Relaxed structures from a DFT study of an adlayer of atomic I on Al/Sc-terminated Al3Sc(111)

They can include metastable forms and reference structures, such as a clean host or a free molecule. Learned potentials proposed many of the starting structures, and made any amorphous part.

A slab (Al48I5Sc16), relaxed in rev-vdW-DF2 with the first 32 atoms held:
69
Lattice="11.5808 0 0 -5.7904 10.0292 0 0 0 22.5" pbc="T T F"
Sc 0 0 6
Al 2.895 0 6
Sc 5.79 0 6
Al 8.686 0 6
Al -1.448 2.507 6
Al 1.448 2.507 6
Al 4.343 2.507 6
Al 7.238 2.507 6
Sc -2.895 5.015 6
Al 0 5.015 6
Sc 2.895 5.015 6
Al 5.79 5.015 6
Al -4.343 7.522 6
Al -1.448 7.522 6
Al 1.448 7.522 6
Al 4.343 7.522 6
Al 1.448 0.836 8.364
Al 4.343 0.836 8.364
Al 7.238 0.836 8.364
Al 10.133 0.836 8.364
Sc 0 3.343 8.364
Al 2.895 3.343 8.364
Sc 5.79 3.343 8.364
Al 8.686 3.343 8.364
Al -1.448 5.85 8.364
Al 1.448 5.85 8.364
Al 4.343 5.85 8.364
Al 7.238 5.85 8.364
Sc -2.895 8.358 8.364
Al 0 8.358 8.364
Sc 2.895 8.358 8.364
Al 5.79 8.358 8.364
Al -1.478 4.182 10.708
Al 1.456 4.171 10.711
Al 4.336 4.176 10.731
Al 7.222 4.155 10.745
Sc 0.025 6.65 10.725
Al -4.348 9.19 10.671
Al 4.363 9.159 10.702
Sc 2.897 1.643 10.791
Sc 8.698 1.639 10.8
Al -0.001 1.723 10.778
Al 5.794 1.683 10.792
Al -2.874 6.723 10.766
Al 2.916 6.723 10.765
Sc 5.822 6.668 10.771
Al -1.421 9.169 10.808
Al 1.429 9.204 10.761
Sc -0.001 0.008 13.018
Al 1.471 2.591 13.111
Al -0.092 4.936 13.13
Sc 2.849 5.051 13.074
Sc 8.636 5.053 13.089
Al -1.412 7.5 13.15
Al 1.424 7.575 13.117
Al -2.94 9.906 13.125
Al 2.942 9.877 13.133
Al 4.326 2.63 13.204
Al 7.205 2.608 13.152
Al 10.052 2.611 13.191
Al 5.679 4.985 13.213
Al 4.373 7.542 13.185
Al -4.337 7.62 13.185
Sc 5.788 0.022 13.277
I -0.026 1.521 15.479
I 1.561 5.924 15.55
I 7.65 0.576 15.575
I 3.93 0.706 15.557
I 7.343 5.898 15.58

A slab (Al48I5Sc16), relaxed in rev-vdW-DF2 with the first 32 atoms held:
69
Lattice="11.5808 0 0 -5.7904 10.0292 0 0 0 22.5" pbc="T T F"
Sc 0 0 6
Al 2.895 0 6
Sc 5.79 0 6
Al 8.686 0 6
Al -1.448 2.507 6
Al 1.448 2.507 6
Al 4.343 2.507 6
Al 7.238 2.507 6
Sc -2.895 5.015 6
Al 0 5.015 6
Sc 2.895 5.015 6
Al 5.79 5.015 6
Al -4.343 7.522 6
Al -1.448 7.522 6
Al 1.448 7.522 6
Al 4.343 7.522 6
Al 1.448 0.836 8.364
Al 4.343 0.836 8.364
Al 7.238 0.836 8.364
Al 10.133 0.836 8.364
Sc 0 3.343 8.364
Al 2.895 3.343 8.364
Sc 5.79 3.343 8.364
Al 8.686 3.343 8.364
Al -1.448 5.85 8.364
Al 1.448 5.85 8.364
Al 4.343 5.85 8.364
Al 7.238 5.85 8.364
Sc -2.895 8.358 8.364
Al 0 8.358 8.364
Sc 2.895 8.358 8.364
Al 5.79 8.358 8.364
Al -0.001 1.677 10.748
Al -1.467 4.15 10.728
Al 4.322 4.178 10.736
Sc 0.023 6.642 10.737
Al -2.863 6.674 10.727
Al 2.892 6.676 10.733
Al -4.352 9.187 10.691
Al 4.33 9.166 10.732
Sc 2.903 1.655 10.75
Al 5.779 1.665 10.759
Sc 8.678 1.659 10.759
Al 1.408 4.13 10.764
Al 7.198 4.172 10.753
Sc 5.804 6.688 10.817
Al -1.455 9.152 10.835
Al 1.412 9.19 10.765
Al -4.193 7.599 13.036
Al 4.336 2.624 13.13
Al 7.183 2.55 13.07
Sc 2.809 5.015 13.096
Sc 8.636 5.015 13.115
Al 1.452 7.595 13.102
Al -2.967 10.009 13.149
Al 2.902 9.969 13.089
Sc 5.772 10 13.077
Al -1.44 2.529 13.182
Al 1.393 2.466 13.15
Al -0.118 4.936 13.211
Al -1.423 7.466 13.185
Al 4.242 7.479 13.214
Sc 5.762 0.03 13.28
Al 5.649 5.004 13.275
I 7.631 0.763 15.535
I 3.875 0.342 15.626
I 7.247 5.094 15.635
I 1.375 5.526 15.59
I 5.442 8.665 15.592

A slab (Al48I5Sc16), relaxed in rev-vdW-DF2 with the first 32 atoms held:
69
Lattice="11.5808 0 0 -5.7904 10.0292 0 0 0 22.5" pbc="T T F"
Sc 0 0 6
Al 2.895 0 6
Sc 5.79 0 6
Al 8.686 0 6
Al -1.448 2.507 6
Al 1.448 2.507 6
Al 4.343 2.507 6
Al 7.238 2.507 6
Sc -2.895 5.015 6
Al 0 5.015 6
Sc 2.895 5.015 6
Al 5.79 5.015 6
Al -4.343 7.522 6
Al -1.448 7.522 6
Al 1.448 7.522 6
Al 4.343 7.522 6
Al 1.448 0.836 8.364
Al 4.343 0.836 8.364
Al 7.238 0.836 8.364
Al 10.133 0.836 8.364
Sc 0 3.343 8.364
Al 2.895 3.343 8.364
Sc 5.79 3.343 8.364
Al 8.686 3.343 8.364
Al -1.448 5.85 8.364
Al 1.448 5.85 8.364
Al 4.343 5.85 8.364
Al 7.238 5.85 8.364
Sc -2.895 8.358 8.364
Al 0 8.358 8.364
Sc 2.895 8.358 8.364
Al 5.79 8.358 8.364
Sc 2.862 1.661 10.739
Al -1.474 4.169 10.727
Al 1.42 4.183 10.74
Al 4.314 4.159 10.749
Al 7.206 4.164 10.703
Al -2.901 6.685 10.721
Al -4.355 9.185 10.71
Al 1.444 9.194 10.748
Al -0.028 1.69 10.755
Al 5.76 1.666 10.805
Sc 8.666 1.664 10.756
Sc 0.006 6.675 10.813
Al 2.913 6.71 10.757
Sc 5.801 6.663 10.766
Al -1.43 9.182 10.798
Al 4.335 9.162 10.754
Sc 8.609 5.007 13.046
Al 1.574 7.603 13.04
Sc 0.025 0.014 13.101
Al -1.478 2.56 13.131
Al 1.407 2.564 13.088
Al 7.174 2.563 13.104
Sc 2.846 5.033 13.132
Al -4.32 7.59 13.11
Al -2.876 9.967 13.07
Al 4.306 2.534 13.194
Al 5.684 4.94 13.206
Al -1.52 7.452 13.197
Al 4.374 7.537 13.248
Al 2.98 9.98 13.173
Al -0.135 4.939 13.255
Sc 0.015 10.012 13.284
I 1.232 0.974 15.539
I 7.465 1.145 15.557
I 1.449 5.32 15.63
I 7.255 5.679 15.558
I -1.026 8.512 15.653

A slab (Al48I5Sc16), relaxed in rev-vdW-DF2 with the first 32 atoms held:
69
Lattice="11.5808 0 0 -5.7904 10.0292 0 0 0 22.5" pbc="T T F"
Sc 0 0 6
Al 2.895 0 6
Sc 5.79 0 6
Al 8.686 0 6
Al -1.448 2.507 6
Al 1.448 2.507 6
Al 4.343 2.507 6
Al 7.238 2.507 6
Sc -2.895 5.015 6
Al 0 5.015 6
Sc 2.895 5.015 6
Al 5.79 5.015 6
Al -4.343 7.522 6
Al -1.448 7.522 6
Al 1.448 7.522 6
Al 4.343 7.522 6
Al 1.448 0.836 8.364
Al 4.343 0.836 8.364
Al 7.238 0.836 8.364
Al 10.133 0.836 8.364
Sc 0 3.343 8.364
Al 2.895 3.343 8.364
Sc 5.79 3.343 8.364
Al 8.686 3.343 8.364
Al -1.448 5.85 8.364
Al 1.448 5.85 8.364
Al 4.343 5.85 8.364
Al 7.238 5.85 8.364
Sc -2.895 8.358 8.364
Al 0 8.358 8.364
Sc 2.895 8.358 8.364
Al 5.79 8.358 8.364
Al 5.805 1.678 10.745
Al 1.444 4.185 10.703
Al 4.337 4.187 10.704
Al -1.469 9.201 10.748
Al 1.441 9.154 10.728
Al 4.344 9.156 10.729
Sc 8.681 1.635 10.783
Al -0.022 1.682 10.755
Sc 2.894 1.692 10.762
Al -1.489 4.188 10.773
Al 7.264 4.187 10.777
Al -2.9 6.717 10.768
Sc -0.021 6.671 10.763
Al 2.894 6.719 10.763
Sc 5.801 6.673 10.761
Al -4.326 9.2 10.756
Al 2.892 9.837 13.024
Sc 5.81 0.011 13.121
Sc 11.547 0.009 13.126
Al 1.38 2.522 13.086
Al 4.406 2.534 13.069
Al 0.017 4.936 13.111
Sc 2.882 4.992 13.079
Al 5.738 4.951 13.12
Al 2.883 0.002 13.233
Al -1.489 2.59 13.187
Al 7.259 2.587 13.174
Al 1.445 7.499 13.179
Al 4.32 7.492 13.209
Al -4.327 7.648 13.151
Al -1.474 7.642 13.159
Sc -2.909 5.09 13.265
I 2.879 3.427 15.534
I 6.69 1.101 15.608
I 10.727 1.164 15.619
I 6.776 5.603 15.594
I -1.039 5.744 15.571

A slab (Al48I6Sc16), relaxed in rev-vdW-DF2 with the first 32 atoms held:
70
Lattice="11.5808 0 0 -5.7904 10.0292 0 0 0 22.5" pbc="T T F"
Sc 0 0 6
Al 2.895 0 6
Sc 5.79 0 6
Al 8.686 0 6
Al -1.448 2.507 6
Al 1.448 2.507 6
Al 4.343 2.507 6
Al 7.238 2.507 6
Sc -2.895 5.015 6
Al 0 5.015 6
Sc 2.895 5.015 6
Al 5.79 5.015 6
Al -4.343 7.522 6
Al -1.448 7.522 6
Al 1.448 7.522 6
Al 4.343 7.522 6
Al 1.448 0.836 8.364
Al 4.343 0.836 8.364
Al 7.238 0.836 8.364
Al 10.133 0.836 8.364
Sc 0 3.343 8.364
Al 2.895 3.343 8.364
Sc 5.79 3.343 8.364
Al 8.686 3.343 8.364
Al -1.448 5.85 8.364
Al 1.448 5.85 8.364
Al 4.343 5.85 8.364
Al 7.238 5.85 8.364
Sc -2.895 8.358 8.364
Al 0 8.358 8.364
Sc 2.895 8.358 8.364
Al 5.79 8.358 8.364
Al 5.774 1.709 10.713
Sc 8.666 1.697 10.736
Al -1.467 4.197 10.727
Al 1.451 4.189 10.71
Al 4.342 4.208 10.731
Al 2.878 6.723 10.713
Sc 5.771 6.712 10.736
Al -4.363 9.211 10.727
Al -1.444 9.203 10.71
Al 1.447 9.223 10.731
Al 0.011 1.685 10.802
Sc 2.906 1.677 10.812
Al 7.228 4.217 10.784
Al -2.884 6.7 10.801
Sc 0.011 6.691 10.812
Al 4.333 9.232 10.784
Al -0.005 4.879 13.024
Al -2.901 9.894 13.024
Al 8.647 0.013 13.14
Sc 5.762 0.067 13.067
Al -1.423 2.505 13.086
Al 7.162 2.548 13.069
Al 5.752 5.027 13.141
Sc 2.867 5.082 13.067
Al -4.318 7.52 13.086
Al 4.268 7.563 13.069
Al 1.494 2.59 13.207
Al -1.402 7.604 13.208
Sc 0.021 0.009 13.269
Al 4.356 2.665 13.251
Sc -2.875 5.023 13.269
Al 1.461 7.679 13.251
I 8.415 3.038 15.523
I 5.517 8.054 15.524
I 4.773 1.034 15.596
I 1.875 6.048 15.595
I 0.827 1.648 15.655
I -2.071 6.663 15.655

A slab (Al48I6Sc16), relaxed in rev-vdW-DF2 with the first 32 atoms held:
70
Lattice="11.5808 0 0 -5.7904 10.0292 0 0 0 22.5" pbc="T T F"
Sc 0 0 6
Al 2.895 0 6
Sc 5.79 0 6
Al 8.686 0 6
Al -1.448 2.507 6
Al 1.448 2.507 6
Al 4.343 2.507 6
Al 7.238 2.507 6
Sc -2.895 5.015 6
Al 0 5.015 6
Sc 2.895 5.015 6
Al 5.79 5.015 6
Al -4.343 7.522 6
Al -1.448 7.522 6
Al 1.448 7.522 6
Al 4.343 7.522 6
Al 1.448 0.836 8.364
Al 4.343 0.836 8.364
Al 7.238 0.836 8.364
Al 10.133 0.836 8.364
Sc 0 3.343 8.364
Al 2.895 3.343 8.364
Sc 5.79 3.343 8.364
Al 8.686 3.343 8.364
Al -1.448 5.85 8.364
Al 1.448 5.85 8.364
Al 4.343 5.85 8.364
Al 7.238 5.85 8.364
Sc -2.895 8.358 8.364
Al 0 8.358 8.364
Sc 2.895 8.358 8.364
Al 5.79 8.358 8.364
Al -0.013 1.702 10.74
Al 5.799 1.701 10.733
Al 1.466 4.194 10.707
Al 4.32 4.195 10.709
Al -4.323 9.195 10.744
Al -1.469 9.193 10.738
Al 1.417 9.187 10.684
Al 4.37 9.189 10.684
Sc 8.682 1.648 10.778
Sc 2.896 1.685 10.77
Al -1.481 4.196 10.767
Al 7.264 4.194 10.768
Al -2.897 6.718 10.771
Sc -0.013 6.673 10.789
Al 2.894 6.726 10.822
Sc 5.8 6.672 10.781
Al 2.892 9.858 12.971
Sc 5.801 0.034 13.066
Sc 11.559 0.029 13.072
Al 1.397 2.523 13.096
Al 4.391 2.533 13.087
Al 0.013 4.9 13.096
Al 5.758 4.912 13.095
Al 2.883 0.004 13.216
Al -1.491 2.583 13.19
Al 7.264 2.582 13.183
Sc 2.887 5.008 13.163
Sc -2.904 5.082 13.246
Al 1.383 7.583 13.155
Al 4.397 7.577 13.159
Al -4.325 7.659 13.192
Al -1.478 7.663 13.198
I 2.893 3.055 15.525
I -1.054 5.766 15.549
I 2.868 6.885 15.517
I 6.702 1.072 15.583
I 10.688 1.105 15.59
I 6.796 5.684 15.562

A slab (Al48I6Sc16), relaxed in rev-vdW-DF2 with the first 32 atoms held:
70
Lattice="11.5808 0 0 -5.7904 10.0292 0 0 0 22.5" pbc="T T F"
Sc 0 0 6
Al 2.895 0 6
Sc 5.79 0 6
Al 8.686 0 6
Al -1.448 2.507 6
Al 1.448 2.507 6
Al 4.343 2.507 6
Al 7.238 2.507 6
Sc -2.895 5.015 6
Al 0 5.015 6
Sc 2.895 5.015 6
Al 5.79 5.015 6
Al -4.343 7.522 6
Al -1.448 7.522 6
Al 1.448 7.522 6
Al 4.343 7.522 6
Al 1.448 0.836 8.364
Al 4.343 0.836 8.364
Al 7.238 0.836 8.364
Al 10.133 0.836 8.364
Sc 0 3.343 8.364
Al 2.895 3.343 8.364
Sc 5.79 3.343 8.364
Al 8.686 3.343 8.364
Al -1.448 5.85 8.364
Al 1.448 5.85 8.364
Al 4.343 5.85 8.364
Al 7.238 5.85 8.364
Sc -2.895 8.358 8.364
Al 0 8.358 8.364
Sc 2.895 8.358 8.364
Al 5.79 8.358 8.364
Al 1.469 4.166 10.663
Al 4.338 4.152 10.689
Al -4.348 9.167 10.688
Al 4.365 9.181 10.663
Sc 2.885 1.644 10.808
Sc 8.684 1.625 10.763
Al -0.004 1.729 10.772
Al 5.788 1.684 10.773
Al -1.492 4.181 10.751
Al 7.248 4.17 10.777
Sc -0.002 6.64 10.763
Al -2.898 6.698 10.773
Al 2.891 6.744 10.772
Sc 5.78 6.659 10.807
Al -1.438 9.185 10.777
Al 1.403 9.196 10.751
Sc -0.003 0.011 12.996
Sc 2.892 5.026 12.996
Al 7.239 2.568 13.134
Al 10.062 2.562 13.108
Al 0.038 4.871 13.087
Al -1.447 7.583 13.134
Al 1.377 7.577 13.108
Al 2.933 9.886 13.087
Al 1.492 2.588 13.167
Al 4.351 2.613 13.17
Al 5.734 4.915 13.151
Al -4.335 7.627 13.17
Al 4.388 7.602 13.167
Al -2.952 9.929 13.151
Sc 5.781 0.032 13.259
Sc -2.905 5.046 13.259
I 7.635 0.73 15.529
I -0.024 1.511 15.471
I -1.052 5.752 15.528
I 2.871 6.525 15.471
I 3.923 0.61 15.587
I 6.816 5.617 15.589

A slab (Al48I6Sc16), relaxed in rev-vdW-DF2 with the first 32 atoms held:
70
Lattice="11.5808 0 0 -5.7904 10.0292 0 0 0 22.5" pbc="T T F"
Sc 0 0 6
Al 2.895 0 6
Sc 5.79 0 6
Al 8.686 0 6
Al -1.448 2.507 6
Al 1.448 2.507 6
Al 4.343 2.507 6
Al 7.238 2.507 6
Sc -2.895 5.015 6
Al 0 5.015 6
Sc 2.895 5.015 6
Al 5.79 5.015 6
Al -4.343 7.522 6
Al -1.448 7.522 6
Al 1.448 7.522 6
Al 4.343 7.522 6
Al 1.448 0.836 8.364
Al 4.343 0.836 8.364
Al 7.238 0.836 8.364
Al 10.133 0.836 8.364
Sc 0 3.343 8.364
Al 2.895 3.343 8.364
Sc 5.79 3.343 8.364
Al 8.686 3.343 8.364
Al -1.448 5.85 8.364
Al 1.448 5.85 8.364
Al 4.343 5.85 8.364
Al 7.238 5.85 8.364
Sc -2.895 8.358 8.364
Al 0 8.358 8.364
Sc 2.895 8.358 8.364
Al 5.79 8.358 8.364
Al 5.781 1.657 10.734
Al -1.469 4.183 10.675
Al 1.444 4.168 10.7
Al 4.335 4.183 10.72
Al -2.865 6.701 10.713
Sc 0.023 6.662 10.737
Al 2.903 6.695 10.71
Al -4.349 9.197 10.715
Al 4.37 9.188 10.72
Al 0.006 1.689 10.81
Sc 2.905 1.663 10.775
Sc 8.686 1.667 10.815
Al 7.191 4.161 10.767
Sc 5.817 6.689 10.804
Al -1.444 9.167 10.81
Al 1.429 9.205 10.77
Sc 2.837 5.045 13.032
Sc 8.659 5.025 13.05
Al 7.136 2.548 13.071
Al -1.446 2.597 13.134
Al 1.477 2.579 13.122
Al -0.08 4.954 13.115
Al 4.265 7.51 13.143
Al -4.217 7.562 13.123
Al 1.432 7.57 13.109
Al 2.919 9.921 13.121
Al -2.919 9.962 13.1
Al 4.347 2.636 13.189
Al 5.659 5.028 13.212
Al -1.442 7.494 13.193
Sc -5.786 10.023 13.162
Sc 5.785 0.025 13.266
I -0.029 1.869 15.514
I 1.494 5.84 15.526
I 5.784 8.122 15.521
I 7.689 0.281 15.614
I 3.93 0.701 15.565
I 7.402 4.482 15.567

A slab (Al48I7Sc16), relaxed in rev-vdW-DF2 with the first 32 atoms held:
71
Lattice="11.5808 0 0 -5.7904 10.0292 0 0 0 22.5" pbc="T T F"
Sc 0 0 6
Al 2.895 0 6
Sc 5.79 0 6
Al 8.686 0 6
Al -1.448 2.507 6
Al 1.448 2.507 6
Al 4.343 2.507 6
Al 7.238 2.507 6
Sc -2.895 5.015 6
Al 0 5.015 6
Sc 2.895 5.015 6
Al 5.79 5.015 6
Al -4.343 7.522 6
Al -1.448 7.522 6
Al 1.448 7.522 6
Al 4.343 7.522 6
Al 1.448 0.836 8.364
Al 4.343 0.836 8.364
Al 7.238 0.836 8.364
Al 10.133 0.836 8.364
Sc 0 3.343 8.364
Al 2.895 3.343 8.364
Sc 5.79 3.343 8.364
Al 8.686 3.343 8.364
Al -1.448 5.85 8.364
Al 1.448 5.85 8.364
Al 4.343 5.85 8.364
Al 7.238 5.85 8.364
Sc -2.895 8.358 8.364
Al 0 8.358 8.364
Sc 2.895 8.358 8.364
Al 5.79 8.358 8.364
Al 0.013 1.667 10.718
Al 1.438 4.188 10.707
Al 4.336 4.189 10.692
Al 7.25 4.198 10.722
Al -2.897 6.676 10.749
Sc 0.015 6.708 10.749
Al 2.901 6.687 10.676
Al -4.351 9.209 10.721
Al -1.442 9.199 10.715
Al 1.431 9.217 10.711
Sc 2.89 1.677 10.802
Al 5.785 1.698 10.808
Sc 8.693 1.685 10.796
Al -1.438 4.19 10.793
Sc 5.792 6.692 10.794
Al 4.325 9.191 10.804
Al -1.345 2.544 13.111
Al 1.4 2.598 13.138
Al 4.317 2.577 13.145
Al 7.17 2.557 13.097
Al 5.753 4.935 13.094
Al 0.02 5.007 13.079
Sc 2.888 5.034 13.092
Al -1.504 7.512 13.102
Al 1.527 7.545 13.079
Al 4.28 7.508 13.125
Al -4.294 7.583 13.112
Al -2.887 9.934 13.093
Al 2.838 9.995 13.105
Sc 0.008 0.012 13.163
Sc 8.674 5.007 13.248
Sc -0.019 10.01 13.168
I 1.708 0.95 15.503
I 5.705 1.818 15.53
I 7.126 6.27 15.55
I -0.087 8.022 15.5
I 4.102 9.26 15.522
I 9.584 3.385 15.613
I 2.939 5.08 15.849

A slab (Al48I7Sc16), relaxed in rev-vdW-DF2 with the first 32 atoms held:
71
Lattice="11.5808 0 0 -5.7904 10.0292 0 0 0 22.5" pbc="T T F"
Sc 0 0 6
Al 2.895 0 6
Sc 5.79 0 6
Al 8.686 0 6
Al -1.448 2.507 6
Al 1.448 2.507 6
Al 4.343 2.507 6
Al 7.238 2.507 6
Sc -2.895 5.015 6
Al 0 5.015 6
Sc 2.895 5.015 6
Al 5.79 5.015 6
Al -4.343 7.522 6
Al -1.448 7.522 6
Al 1.448 7.522 6
Al 4.343 7.522 6
Al 1.448 0.836 8.364
Al 4.343 0.836 8.364
Al 7.238 0.836 8.364
Al 10.133 0.836 8.364
Sc 0 3.343 8.364
Al 2.895 3.343 8.364
Sc 5.79 3.343 8.364
Al 8.686 3.343 8.364
Al -1.448 5.85 8.364
Al 1.448 5.85 8.364
Al 4.343 5.85 8.364
Al 7.238 5.85 8.364
Sc -2.895 8.358 8.364
Al 0 8.358 8.364
Sc 2.895 8.358 8.364
Al 5.79 8.358 8.364
Sc 2.884 1.648 10.747
Al -0.002 1.663 10.716
Al 5.777 1.676 10.707
Al -1.465 4.178 10.722
Al 7.248 4.17 10.718
Al 2.884 6.666 10.723
Al -4.371 9.196 10.713
Al -1.445 9.188 10.677
Al 1.436 9.194 10.693
Sc 8.679 1.674 10.801
Al 1.456 4.185 10.751
Al 4.338 4.164 10.792
Al -2.903 6.701 10.802
Sc -0.004 6.681 10.793
Sc 5.783 6.673 10.793
Al 4.317 9.184 10.809
Al -1.359 2.549 13.091
Al 4.359 2.492 13.08
Al 7.135 2.501 13.141
Al 1.429 2.56 13.102
Al -0.029 4.943 13.113
Al 5.81 4.908 13.109
Al -4.343 7.587 13.102
Al -1.469 7.581 13.124
Al 1.501 7.594 13.092
Al 4.267 7.556 13.097
Al -2.876 9.949 13.078
Sc -0.021 10.024 13.093
Al 2.822 10.018 13.146
Sc 0.007 0.027 13.169
Sc 2.896 5.028 13.248
Sc 8.678 5.002 13.164
I 1.696 1.08 15.5
I 8.715 3.06 15.502
I -3.08 6.863 15.522
I 4.179 9.189 15.529
I 4.758 5.047 15.612
I 1.029 5.725 15.552
I -0.027 9.937 15.849

A slab (Al48I7Sc16), relaxed in rev-vdW-DF2 with the first 32 atoms held:
71
Lattice="11.5808 0 0 -5.7904 10.0292 0 0 0 22.5" pbc="T T F"
Sc 0 0 6
Al 2.895 0 6
Sc 5.79 0 6
Al 8.686 0 6
Al -1.448 2.507 6
Al 1.448 2.507 6
Al 4.343 2.507 6
Al 7.238 2.507 6
Sc -2.895 5.015 6
Al 0 5.015 6
Sc 2.895 5.015 6
Al 5.79 5.015 6
Al -4.343 7.522 6
Al -1.448 7.522 6
Al 1.448 7.522 6
Al 4.343 7.522 6
Al 1.448 0.836 8.364
Al 4.343 0.836 8.364
Al 7.238 0.836 8.364
Al 10.133 0.836 8.364
Sc 0 3.343 8.364
Al 2.895 3.343 8.364
Sc 5.79 3.343 8.364
Al 8.686 3.343 8.364
Al -1.448 5.85 8.364
Al 1.448 5.85 8.364
Al 4.343 5.85 8.364
Al 7.238 5.85 8.364
Sc -2.895 8.358 8.364
Al 0 8.358 8.364
Sc 2.895 8.358 8.364
Al 5.79 8.358 8.364
Al 5.805 1.666 10.719
Al -1.454 4.19 10.694
Al 1.459 4.198 10.723
Al 7.228 4.189 10.707
Al -2.889 6.687 10.678
Al 2.894 6.676 10.749
Sc 5.806 6.708 10.748
Al -4.359 9.219 10.712
Al 1.441 9.209 10.722
Al 4.349 9.199 10.716
Al -0.002 1.698 10.808
Sc 2.905 1.686 10.792
Sc 8.682 1.678 10.804
Al 4.353 4.192 10.791
Sc 0.002 6.692 10.792
Al -1.464 9.193 10.803
Al 4.448 2.545 13.109
Al 1.382 2.554 13.097
Al 7.193 2.597 13.14
Al -0.036 4.934 13.093
Sc -2.902 5.035 13.095
Al 5.81 5.009 13.077
Al -4.265 7.545 13.082
Al -1.511 7.509 13.124
Al 4.285 7.51 13.103
Al 1.496 7.58 13.11
Al 2.903 9.931 13.091
Al -2.954 9.997 13.101
Sc 5.796 0.011 13.166
Al -1.469 2.578 13.15
Sc 2.884 5.005 13.246
Sc 5.771 10.01 13.169
I 7.497 0.946 15.501
I -0.089 1.816 15.531
I 1.333 6.267 15.549
I 5.7 8.021 15.501
I -1.698 9.267 15.523
I 3.802 3.389 15.611
I -2.86 5.076 15.851

A slab (Al48I7Sc16), relaxed in rev-vdW-DF2 with the first 32 atoms held:
71
Lattice="11.5808 0 0 -5.7904 10.0292 0 0 0 22.5" pbc="T T F"
Sc 0 0 6
Al 2.895 0 6
Sc 5.79 0 6
Al 8.686 0 6
Al -1.448 2.507 6
Al 1.448 2.507 6
Al 4.343 2.507 6
Al 7.238 2.507 6
Sc -2.895 5.015 6
Al 0 5.015 6
Sc 2.895 5.015 6
Al 5.79 5.015 6
Al -4.343 7.522 6
Al -1.448 7.522 6
Al 1.448 7.522 6
Al 4.343 7.522 6
Al 1.448 0.836 8.364
Al 4.343 0.836 8.364
Al 7.238 0.836 8.364
Al 10.133 0.836 8.364
Sc 0 3.343 8.364
Al 2.895 3.343 8.364
Sc 5.79 3.343 8.364
Al 8.686 3.343 8.364
Al -1.448 5.85 8.364
Al 1.448 5.85 8.364
Al 4.343 5.85 8.364
Al 7.238 5.85 8.364
Sc -2.895 8.358 8.364
Al 0 8.358 8.364
Sc 2.895 8.358 8.364
Al 5.79 8.358 8.364
Al 0.006 1.671 10.676
Al 5.789 1.661 10.749
Sc 8.701 1.693 10.749
Al -1.464 4.203 10.711
Al 4.335 4.194 10.721
Al 7.244 4.185 10.715
Al 2.907 6.682 10.717
Al -4.349 9.203 10.692
Al -1.436 9.214 10.722
Al 4.333 9.203 10.707
Sc 2.897 1.678 10.793
Al 1.43 4.177 10.803
Al -2.901 6.714 10.808
Sc 0.007 6.699 10.797
Sc 5.785 6.69 10.803
Al 1.458 9.205 10.793
Sc -0.006 0.019 13.092
Al -1.367 2.53 13.079
Al 1.387 2.493 13.124
Al 7.182 2.498 13.101
Al 4.391 2.568 13.112
Al 5.798 4.917 13.093
Al -0.056 4.979 13.103
Al -4.368 7.592 13.145
Al -1.517 7.573 13.097
Al 1.55 7.558 13.113
Al 4.296 7.613 13.139
Al -2.931 9.949 13.094
Al 2.916 10.022 13.08
Sc 2.903 5.026 13.163
Sc 8.667 4.995 13.167
Sc -0.011 10.022 13.248
I 4.233 1.255 15.55
I 8.602 3.004 15.499
I 1.205 4.246 15.523
I 4.601 5.966 15.502
I -2.979 6.829 15.529
I 0.901 8.401 15.616
I 0.054 0.066 15.849

A slab (Al48I8Sc16), relaxed in rev-vdW-DF2 with the first 32 atoms held:
72
Lattice="11.5808 0 0 -5.7904 10.0292 0 0 0 22.5" pbc="T T F"
Sc 0 0 6
Al 2.895 0 6
Sc 5.79 0 6
Al 8.686 0 6
Al -1.448 2.507 6
Al 1.448 2.507 6
Al 4.343 2.507 6
Al 7.238 2.507 6
Sc -2.895 5.015 6
Al 0 5.015 6
Sc 2.895 5.015 6
Al 5.79 5.015 6
Al -4.343 7.522 6
Al -1.448 7.522 6
Al 1.448 7.522 6
Al 4.343 7.522 6
Al 1.448 0.836 8.364
Al 4.343 0.836 8.364
Al 7.238 0.836 8.364
Al 10.133 0.836 8.364
Sc 0 3.343 8.364
Al 2.895 3.343 8.364
Sc 5.79 3.343 8.364
Al 8.686 3.343 8.364
Al -1.448 5.85 8.364
Al 1.448 5.85 8.364
Al 4.343 5.85 8.364
Al 7.238 5.85 8.364
Sc -2.895 8.358 8.364
Al 0 8.358 8.364
Sc 2.895 8.358 8.364
Al 5.79 8.358 8.364
Al 5.792 1.652 10.685
Al -1.475 4.178 10.723
Al 1.466 4.188 10.685
Al 4.33 4.203 10.723
Al -2.894 6.666 10.685
Al -4.356 9.218 10.723
Al 1.42 9.193 10.723
Al 4.361 9.202 10.685
Al -0.011 1.686 10.783
Sc 2.906 1.694 10.783
Sc 8.671 1.651 10.782
Al 7.22 4.181 10.784
Sc -0.014 6.665 10.783
Al 2.885 6.701 10.783
Sc 5.801 6.709 10.782
Al -1.465 9.196 10.784
Al 2.818 0.033 13.117
Sc 5.763 0.027 13.137
Sc 11.544 0.011 13.137
Al 1.393 2.533 13.137
Al 7.189 2.543 13.137
Al 4.456 2.578 13.055
Al 10.065 2.558 13.116
Al -0.004 4.882 13.055
Sc 2.858 5.026 13.137
Al 5.713 5.049 13.117
Sc 8.658 5.042 13.138
Al 4.289 7.547 13.137
Al -4.23 7.593 13.055
Al -1.497 7.557 13.137
Al 1.38 7.572 13.116
Al 2.891 9.896 13.055
I 7.502 0.686 15.464
I -0.497 1.813 15.539
I 3.157 3.19 15.464
I 6.868 4.54 15.54
I -1.184 5.7 15.464
I 2.399 6.827 15.539
I 6.053 8.206 15.464
I -1.817 9.554 15.54
